Relaxed structures: Ag3Sn with Zn on 4 of 18 Ag sites and Pb on 1 of 6 Sn sites

The cell and atoms relaxed within their starting symmetry. The learned potential PET-MAD chose the sites of any additives.

The crystal (Ag14PbSn5Zn4), relaxed in r2SCAN:
24
Lattice="7.0641 -0.1076 0.1641 3.1397 6.9712 0.1155 0.7596 1.6413 9.1541" pbc="T T T"
Ag 4.434 5.116 0.387
Ag 2.28 3.172 0.631
Ag 4.163 0.984 1.332
Sn 6.458 2.866 1.295
Ag 1.313 0.672 1.761
Sn 9.177 5.667 2.288
Zn 6.2 5.55 2.544
Ag 4.118 3.579 2.854
Zn 8.439 3.076 3.527
Ag 6.209 1.294 3.75
Sn 3.3 1.031 4.143
Ag 4.162 6.165 4.355
Ag 8.354 5.821 5.053
Pb 6.065 3.904 5.296
Ag 3.013 3.72 5.53
Ag 0.988 1.73 5.826
Zn 5.357 1.266 6.551
Ag 6.225 6.587 6.854
Sn 3.326 6.198 7.201
Ag 8.045 4.391 7.633
Sn 3.094 2.29 8.1
Zn 5.348 4.159 8.224
Ag 7.134 1.895 8.729
Ag 8.082 6.983 9.109
